Relaxed structures from a DFT study of Te on Si's site at the Frank partial of interstitial type in Si (Fd-3m)

They can include metastable forms and reference structures, such as a clean host or a free molecule. Learned potentials proposed many of the starting structures, and made any amorphous part.

The defect in the dipole's cell (Si623Te, charge +1, net moment 1 μB), relaxed in r2SCAN:
624
Lattice="20.0514 -20.3168 -0.0005 20.2121 20.3168 -0.0013 0 0 15.3992" pbc="T T T"
Si 25.357 -12.4 0.02
Si 18.639 -9.77 0.017
Si 14.132 -9.14 0
Si 20.886 -9.031 0.038
Si 14.139 -6.755 0.04
Si 27.934 3.332 0.036
Si 25.557 6.81 0.03
Si 18.8 9.02 0.036
Si 21.047 9.772 0.013
Si 14.34 12.393 0.022
Si 25.371 -10.059 0.058
Si 27.657 -9.535 0.104
Si 27.653 -7.155 0.121
Si 20.898 -6.686 0.078
Si 29.921 -6.589 0.136
Si 23.173 -6.021 0.1
Si 16.372 -5.892 0.066
Si 23.187 -3.658 0.139
Si 16.38 -3.515 0.117
Si 11.798 -2.809 0.118
Si 18.657 -2.739 0.127
Si 21.032 2.752 0.123
Si 23.308 3.54 0.108
Si 16.451 3.603 0.138
Si 23.328 5.923 0.059
Si 16.496 5.978 0.098
Si 9.778 6.556 0.132
Si 18.774 6.669 0.075
Si 12.043 7.135 0.119
Si 12.042 9.515 0.104
Si 14.324 10.05 0.059
Si 29.952 -4.198 0.177
Si 25.472 -3.014 0.164
Si 18.702 -0.367 0.19
Si 20.974 0.38 0.19
Si 14.165 2.893 0.166
Si 9.758 4.16 0.176
Si 25.267 -0.65 0.266
Si 14.173 0.472 0.278
Si 11.912 -0.295 0.424
Te 27.704 0.197 0.552
Si 8.299 -1.336 1.47
Si 31.352 1.355 1.485
Si 6.012 -1.134 1.595
Si 33.649 1.145 1.605
Si 19.745 -19.148 1.75
Si 35.853 -1.948 1.737
Si 33.744 -1.118 1.657
Si 5.952 1.127 1.653
Si 3.842 1.955 1.737
Si 37.81 1.979 1.733
Si 22.088 18.351 1.73
Si 19.942 19.159 1.749
Si 17.561 -15.996 1.834
Si 6.385 -4.761 1.838
Si 8.503 -3.63 1.838
Si 31.183 3.669 1.826
Si 33.31 4.789 1.835
Si 22.13 16.01 1.833
Si 24.118 -16.063 1.868
Si 19.756 -15.206 1.853
Si 26.442 -13.257 1.944
Si 13.085 -13.197 1.864
Si 19.752 -12.876 1.896
Si 15.268 -12.229 1.887
Si 21.987 -12.152 1.919
Si 15.273 -9.871 1.924
Si 10.813 -9.558 1.888
Si 17.5 -9.021 1.946
Si 10.856 -7.183 1.886
Si 33.336 -4.743 1.903
Si 35.628 -4.248 1.87
Si 6.362 4.736 1.897
Si 28.85 7.243 1.882
Si 22.196 9.035 1.942
Si 28.888 9.616 1.889
Si 24.42 9.901 1.919
Si 17.707 12.152 1.918
Si 24.43 12.256 1.883
Si 19.94 12.884 1.895
Si 13.256 13.248 1.948
Si 26.613 13.231 1.862
Si 19.937 15.215 1.852
Si 28.742 -10.45 2.033
Si 22.005 -9.819 1.961
Si 24.282 -9.2 1.987
Si 31.008 -7.513 2.048
Si 24.297 -6.84 2.025
Si 17.513 -6.659 1.988
Si 12.978 -6.025 1.969
Si 19.774 -5.891 2.008
Si 12.965 -3.59 2.034
Si 15.226 -2.735 2.049
Si 24.483 2.749 2.02
Si 19.882 3.53 2.045
Si 26.732 3.666 2.032
Si 19.917 5.894 2.003
Si 26.718 6.094 1.966
Si 13.11 6.203 2.047
Si 22.178 6.673 1.982
Si 15.389 6.824 2.02
Si 8.695 7.489 2.042
Si 15.412 9.187 1.985
Si 17.686 9.817 1.959
Si 10.958 10.428 2.033
Si 26.581 -6.237 2.053
Si 26.604 -3.834 2.099
Si 19.8 -3.526 2.051
Si 22.087 -2.803 2.071
Si 22.094 -0.422 2.128
Si 17.566 0.422 2.124
Si 17.594 2.798 2.065
Si 10.793 3.154 2.135
Si 13.071 3.797 2.082
Si 28.91 -3.291 2.176
Si 15.301 -0.341 2.176
Si 24.356 0.343 2.193
Si 10.877 0.718 2.424
Si 28.913 -0.948 2.707
Si 8.825 -0.067 3.333
Si 30.921 0.073 3.376
Si 5.035 -1.923 3.542
Si 34.643 1.941 3.546
Si 32.575 -1.603 3.59
Si 2.88 -1.156 3.645
Si 36.8 1.17 3.645
Si 7.152 1.596 3.572
Si 20.756 -18.344 3.679
Si 36.844 -1.144 3.665
Si 2.842 1.155 3.662
Si 34.511 4.233 3.75
Si 18.93 18.354 3.679
Si 20.831 -16.003 3.774
Si 23.048 -15.267 3.796
Si 16.469 -15.228 3.765
Si 23.078 -12.955 3.841
Si 16.433 -12.906 3.807
Si 18.645 -12.101 3.825
Si 11.957 -10.224 3.814
Si 9.707 -6.531 3.801
Si 5.181 -4.212 3.754
Si 9.726 -4.143 3.787
Si 32.253 -3.886 3.826
Si 7.446 3.88 3.819
Si 29.975 4.18 3.781
Si 29.993 6.573 3.796
Si 32.128 7.729 3.792
Si 27.74 10.266 3.815
Si 21.051 12.113 3.823
Si 27.784 12.628 3.793
Si 23.262 12.926 3.804
Si 16.617 12.956 3.841
Si 23.225 15.247 3.763
Si 16.646 15.27 3.798
Si 18.86 16.012 3.773
Si 25.357 -12.402 3.871
Si 25.371 -10.061 3.911
Si 18.647 -9.761 3.867
Si 14.117 -9.161 3.852
Si 20.896 -9.016 3.889
Si 14.132 -6.77 3.891
Si 20.917 -6.666 3.929
Si 16.366 -5.9 3.917
Si 27.911 2.832 3.945
Si 23.335 5.913 3.905
Si 16.496 5.978 3.948
Si 18.774 6.669 3.925
Si 25.56 6.815 3.889
Si 18.799 9.02 3.886
Si 25.578 9.204 3.85
Si 21.046 9.772 3.863
Si 14.324 10.05 3.909
Si 14.34 12.393 3.874
Si 27.656 -9.537 3.956
Si 27.655 -7.158 3.977
Si 29.928 -6.609 4.003
Si 23.196 -5.983 3.952
Si 23.233 -3.608 3.993
Si 16.376 -3.52 3.968
Si 25.52 -2.906 4.026
Si 11.798 -2.809 3.969
Si 18.653 -2.742 3.98
Si 18.7 -0.37 4.043
Si 20.971 0.377 4.048
Si 21.041 2.749 3.969
Si 14.165 2.892 4.016
Si 23.326 3.526 3.951
Si 16.451 3.603 3.988
Si 9.758 4.16 4.026
Si 9.778 6.556 3.982
Si 12.043 7.135 3.97
Si 12.042 9.515 3.956
Si 29.954 -4.228 4.073
Si 25.511 -0.485 4.13
Si 14.173 0.472 4.129
Si 11.912 -0.295 4.274
Si 27.766 0.296 4.327
Si 8.299 -1.335 5.32
Si 6.012 -1.133 5.444
Si 31.402 1.358 5.357
Si 33.755 -1.116 5.524
Si 5.952 1.127 5.502
Si 33.688 1.146 5.46
Si 19.741 -19.147 5.599
Si 35.86 -1.951 5.597
Si 3.841 1.955 5.588
Si 37.806 1.98 5.581
Si 22.086 18.353 5.579
Si 19.939 19.16 5.6
Si 24.119 -16.063 5.718
Si 17.561 -15.995 5.684
Si 19.757 -15.205 5.703
Si 13.084 -13.202 5.714
Si 19.755 -12.874 5.746
Si 15.267 -12.229 5.735
Si 10.81 -9.568 5.737
Si 10.855 -7.19 5.735
Si 6.384 -4.76 5.689
Si 35.63 -4.251 5.722
Si 8.502 -3.629 5.688
Si 31.194 3.659 5.684
Si 6.363 4.736 5.747
Si 33.312 4.788 5.685
Si 28.841 7.22 5.73
Si 28.887 9.601 5.735
Si 24.428 12.258 5.734
Si 19.939 12.884 5.744
Si 26.611 13.233 5.713
Si 19.936 15.215 5.702
Si 22.128 16.014 5.681
Si 26.443 -13.257 5.795
Si 21.989 -12.149 5.768
Si 15.273 -9.872 5.773
Si 22.009 -9.814 5.811
Si 24.285 -9.191 5.836
Si 17.502 -9.019 5.795
Si 17.516 -6.658 5.837
Si 12.976 -6.029 5.819
Si 33.336 -4.741 5.754
Si 26.722 6.053 5.805
Si 22.18 6.667 5.828
Si 22.196 9.031 5.789
Si 15.412 9.186 5.836
Si 17.685 9.817 5.808
Si 24.419 9.902 5.77
Si 17.707 12.152 5.768
Si 13.256 13.25 5.8
Si 28.742 -10.451 5.884
Si 31.01 -7.521 5.911
Si 24.305 -6.828 5.873
Si 26.586 -6.215 5.901
Si 19.778 -5.886 5.857
Si 26.622 -3.807 5.94
Si 12.964 -3.593 5.884
Si 19.807 -3.522 5.899
Si 22.095 -2.793 5.919
Si 15.224 -2.737 5.899
Si 24.472 2.747 5.888
Si 17.597 2.797 5.914
Si 19.887 3.529 5.892
Si 26.731 3.608 5.865
Si 13.071 3.797 5.932
Si 19.918 5.893 5.852
Si 13.11 6.202 5.897
Si 15.389 6.824 5.87
Si 8.695 7.488 5.892
Si 10.96 10.423 5.89
Si 28.9 -3.17 6.002
Si 22.121 -0.416 5.973
Si 15.3 -0.342 6.027
Si 17.565 0.421 5.975
Si 24.386 0.35 6.025
Si 10.792 3.154 5.985
Si 28.821 -0.728 6.31
Si 10.876 0.719 6.274
Si 8.825 -0.066 7.183
Si 30.869 0.074 7.207
Si 5.034 -1.921 7.391
Si 32.542 -1.591 7.435
Si 7.151 1.596 7.423
Si 34.657 1.942 7.407
Si 20.755 -18.343 7.528
Si 2.879 -1.156 7.495
Si 36.851 -1.143 7.52
Si 2.841 1.155 7.511
Si 36.81 1.17 7.501
Si 18.935 18.353 7.532
Si 20.833 -16.002 7.622
Si 23.05 -15.265 7.645
Si 16.47 -15.226 7.615
Si 9.706 -6.535 7.649
Si 5.179 -4.209 7.603
Si 9.725 -4.145 7.635
Si 29.968 4.174 7.63
Si 34.513 4.233 7.602
Si 29.99 6.566 7.645
Si 32.125 7.726 7.64
Si 27.783 12.622 7.64
Si 23.257 12.933 7.65
Si 16.647 15.269 7.649
Si 23.222 15.252 7.611
Si 18.861 16.011 7.624
Si 23.08 -12.952 7.69
Si 16.433 -12.905 7.656
Si 25.359 -12.398 7.719
Si 18.646 -12.1 7.674
Si 11.956 -10.227 7.663
Si 18.649 -9.76 7.716
Si 14.117 -9.162 7.7
Si 20.898 -9.013 7.738
Si 14.132 -6.771 7.74
Si 32.251 -3.878 7.673
Si 7.446 3.879 7.669
Si 25.563 6.793 7.727
Si 18.799 9.019 7.735
Si 25.58 9.188 7.692
Si 21.046 9.77 7.711
Si 27.739 10.258 7.659
Si 21.05 12.112 7.671
Si 14.341 12.394 7.724
Si 16.618 12.955 7.692
Si 25.374 -10.055 7.758
Si 27.659 -9.529 7.804
Si 27.656 -7.147 7.821
Si 20.92 -6.663 7.778
Si 29.92 -6.569 7.84
Si 23.199 -5.977 7.8
Si 16.367 -5.9 7.765
Si 23.24 -3.601 7.84
Si 16.379 -3.52 7.816
Si 11.797 -2.81 7.818
Si 18.656 -2.74 7.827
Si 21.038 2.749 7.822
Si 27.899 2.832 7.806
Si 23.315 3.532 7.808
Si 16.453 3.602 7.836
Si 23.331 5.914 7.758
Si 16.496 5.978 7.797
Si 9.779 6.555 7.832
Si 18.774 6.668 7.773
Si 12.044 7.132 7.821
Si 12.043 9.51 7.808
Si 14.325 10.05 7.76
Si 29.94 -4.17 7.89
Si 25.526 -2.891 7.869
Si 18.707 -0.368 7.89
Si 20.983 0.377 7.889
Si 14.166 2.892 7.865
Si 9.758 4.16 7.876
Si 25.519 -0.469 7.978
Si 14.171 0.472 7.978
Si 11.911 -0.295 8.124
Si 27.774 0.31 8.142
Si 8.299 -1.335 9.169
Si 31.386 1.356 9.19
Si 6.012 -1.133 9.294
Si 33.674 1.147 9.307
Si 35.847 -1.948 9.442
Si 33.738 -1.115 9.364
Si 5.95 1.127 9.353
Si 3.84 1.955 9.437
Si 37.813 1.981 9.436
Si 22.09 18.352 9.432
Si 19.747 -19.147 9.451
Si 17.566 -15.994 9.532
Si 6.384 -4.758 9.535
Si 8.502 -3.629 9.536
Si 31.192 3.657 9.531
Si 33.311 4.789 9.535
Si 22.13 16.012 9.533
Si 19.944 19.16 9.452
Si 24.118 -16.063 9.568
Si 19.76 -15.204 9.551
Si 26.443 -13.257 9.643
Si 13.084 -13.202 9.561
Si 19.757 -12.873 9.594
Si 15.267 -12.228 9.584
Si 21.991 -12.147 9.617
Si 15.273 -9.872 9.622
Si 10.81 -9.566 9.585
Si 17.502 -9.019 9.644
Si 10.855 -7.188 9.582
Si 33.333 -4.737 9.6
Si 35.627 -4.248 9.57
Si 6.363 4.736 9.597
Si 28.84 7.225 9.577
Si 22.194 9.035 9.638
Si 28.887 9.604 9.582
Si 24.414 9.91 9.604
Si 17.708 12.152 9.619
Si 24.426 12.263 9.574
Si 19.941 12.883 9.594
Si 26.611 13.235 9.557
Si 13.254 13.254 9.647
Si 19.938 15.214 9.552
Si 28.742 -10.449 9.731
Si 22.011 -9.813 9.659
Si 24.286 -9.189 9.684
Si 31.005 -7.507 9.743
Si 24.306 -6.826 9.72
Si 17.516 -6.658 9.686
Si 26.587 -6.21 9.747
Si 12.976 -6.028 9.667
Si 19.779 -5.885 9.705
Si 12.964 -3.593 9.732
Si 19.808 -3.522 9.747
Si 15.224 -2.737 9.747
Si 24.471 2.751 9.741
Si 19.884 3.53 9.743
Si 26.727 3.621 9.717
Si 19.915 5.894 9.701
Si 26.719 6.064 9.657
Si 13.111 6.201 9.748
Si 22.176 6.671 9.678
Si 15.39 6.823 9.72
Si 8.695 7.489 9.741
Si 15.413 9.186 9.685
Si 17.687 9.816 9.659
Si 10.958 10.432 9.733
Si 26.623 -3.802 9.781
Si 28.899 -3.154 9.845
Si 22.096 -2.791 9.765
Si 22.121 -0.415 9.822
Si 17.566 0.421 9.82
Si 17.596 2.797 9.764
Si 10.793 3.154 9.834
Si 13.072 3.796 9.782
Si 15.3 -0.342 9.874
Si 24.386 0.354 9.87
Si 28.815 -0.708 10.145
Si 10.876 0.718 10.123
Si 8.825 -0.067 11.033
Si 30.865 0.083 11.058
Si 5.037 -1.924 11.242
Si 32.536 -1.588 11.284
Si 2.882 -1.157 11.346
Si 36.805 1.17 11.349
Si 7.152 1.596 11.272
Si 34.651 1.944 11.252
Si 20.756 -18.343 11.381
Si 36.846 -1.143 11.364
Si 2.842 1.155 11.363
Si 34.52 4.236 11.447
Si 18.931 18.353 11.379
Si 20.832 -16.002 11.473
Si 23.049 -15.266 11.495
Si 16.475 -15.225 11.461
Si 23.078 -12.954 11.539
Si 16.436 -12.903 11.503
Si 18.648 -12.099 11.522
Si 11.957 -10.221 11.511
Si 14.118 -9.16 11.549
Si 9.707 -6.529 11.496
Si 5.181 -4.212 11.453
Si 9.726 -4.142 11.483
Si 32.25 -3.876 11.523
Si 7.446 3.88 11.518
Si 29.974 4.189 11.475
Si 29.993 6.58 11.493
Si 32.129 7.732 11.488
Si 25.571 9.221 11.529
Si 27.739 10.272 11.502
Si 21.052 12.113 11.522
Si 27.784 12.632 11.486
Si 23.262 12.926 11.502
Si 16.617 12.956 11.541
Si 23.225 15.246 11.462
Si 16.647 15.269 11.497
Si 18.861 16.011 11.473
Si 25.358 -12.4 11.568
Si 25.372 -10.058 11.606
Si 18.649 -9.759 11.565
Si 20.898 -9.014 11.586
Si 14.132 -6.769 11.589
Si 20.918 -6.664 11.627
Si 23.197 -5.981 11.648
Si 16.366 -5.899 11.614
Si 23.328 5.921 11.607
Si 16.496 5.978 11.647
Si 18.774 6.669 11.624
Si 25.545 6.841 11.553
Si 18.8 9.019 11.586
Si 21.047 9.772 11.562
Si 14.324 10.051 11.608
Si 14.34 12.394 11.571
Si 27.657 -9.534 11.651
Si 27.653 -7.154 11.665
Si 29.919 -6.581 11.682
Si 29.941 -4.187 11.717
Si 23.235 -3.605 11.686
Si 16.377 -3.52 11.665
Si 25.522 -2.899 11.711
Si 11.798 -2.808 11.667
Si 18.654 -2.741 11.674
Si 18.701 -0.369 11.738
Si 20.973 0.377 11.732
Si 21.035 2.751 11.673
Si 14.166 2.892 11.716
Si 27.899 2.858 11.656
Si 23.315 3.535 11.658
Si 16.451 3.603 11.686
Si 9.758 4.16 11.725
Si 9.779 6.556 11.681
Si 12.043 7.135 11.669
Si 12.041 9.516 11.653
Si 25.511 -0.477 11.821
Si 14.173 0.472 11.827
Si 11.912 -0.294 11.973
Si 27.756 0.326 11.975
Si 8.3 -1.336 13.02
Si 31.384 1.375 13.041
Si 6.013 -1.134 13.145
Si 33.74 -1.114 13.208
Si 5.953 1.127 13.203
Si 33.673 1.148 13.154
Si 19.741 -19.147 13.302
Si 35.849 -1.947 13.289
Si 3.843 1.955 13.288
Si 37.805 1.98 13.286
Si 22.089 18.351 13.28
Si 19.942 19.159 13.299
Si 24.119 -16.063 13.418
Si 17.561 -15.996 13.384
Si 19.756 -15.206 13.402
Si 13.093 -13.189 13.408
Si 19.753 -12.876 13.445
Si 15.274 -12.224 13.431
Si 10.812 -9.556 13.433
Si 10.855 -7.181 13.431
Si 6.385 -4.761 13.387
Si 33.336 -4.741 13.446
Si 35.629 -4.248 13.418
Si 8.503 -3.63 13.387
Si 31.207 3.686 13.373
Si 6.363 4.736 13.447
Si 33.325 4.8 13.379
Si 28.844 7.251 13.421
Si 28.885 9.622 13.426
Si 24.43 12.257 13.431
Si 19.941 12.884 13.444
Si 26.614 13.231 13.41
Si 19.937 15.215 13.402
Si 22.13 16.01 13.382
Si 26.443 -13.256 13.493
Si 21.988 -12.151 13.467
Si 15.276 -9.867 13.47
Si 22.006 -9.818 13.509
Si 24.283 -9.197 13.533
Si 17.503 -9.018 13.493
Si 17.515 -6.657 13.535
Si 12.978 -6.024 13.517
Si 26.694 3.725 13.504
Si 26.696 6.131 13.476
Si 22.177 6.674 13.529
Si 22.196 9.036 13.49
Si 15.412 9.187 13.534
Si 17.686 9.817 13.508
Si 24.42 9.901 13.465
Si 17.708 12.152 13.468
Si 13.255 13.25 13.496
Si 28.742 -10.449 13.58
Si 31.006 -7.509 13.592
Si 24.299 -6.836 13.568
Si 26.583 -6.23 13.595
Si 19.776 -5.889 13.554
Si 26.611 -3.827 13.618
Si 12.965 -3.59 13.582
Si 19.801 -3.525 13.595
Si 22.088 -2.801 13.612
Si 15.226 -2.735 13.598
Si 17.594 2.798 13.614
Si 24.47 2.764 13.597
Si 19.882 3.531 13.593
Si 13.071 3.797 13.631
Si 19.916 5.895 13.552
Si 13.11 6.203 13.596
Si 15.389 6.824 13.569
Si 8.695 7.489 13.591
Si 10.957 10.431 13.582
Si 28.901 -3.215 13.68
Si 22.097 -0.421 13.668
Si 15.301 -0.341 13.725
Si 17.566 0.422 13.671
Si 24.358 0.352 13.694
Si 10.792 3.154 13.684
Si 28.906 -0.775 13.881
Si 10.877 0.718 13.973
Si 8.826 -0.067 14.883
Si 30.885 0.074 14.893
Si 5.035 -1.924 15.092
Si 32.546 -1.601 15.128
Si 7.153 1.596 15.122
Si 34.64 1.94 15.106
Si 20.757 -18.344 15.229
Si 2.881 -1.157 15.195
Si 36.848 -1.143 15.212
Si 2.843 1.155 15.211
Si 36.798 1.17 15.201
Si 18.933 18.353 15.228
Si 20.832 -16.002 15.323
Si 23.048 -15.266 15.345
Si 16.467 -15.23 15.314
Si 9.708 -6.533 15.349
Si 5.181 -4.212 15.303
Si 9.727 -4.144 15.335
Si 34.511 4.232 15.301
Si 30.051 4.347 15.313
Si 30.042 6.69 15.339
Si 32.166 7.79 15.337
Si 27.785 12.625 15.341
Si 23.225 15.247 15.313
Si 16.646 15.27 15.347
Si 18.861 16.011 15.323
Si 23.078 -12.953 15.39
Si 16.429 -12.909 15.355
Si 18.64 -12.107 15.374
Si 11.975 -10.182 15.361
Si 32.258 -3.887 15.371
Si 7.446 3.88 15.368
Si 25.577 9.199 15.395
Si 27.741 10.262 15.36
Si 21.052 12.113 15.372
Si 23.262 12.926 15.353
Si 16.617 12.956 15.39
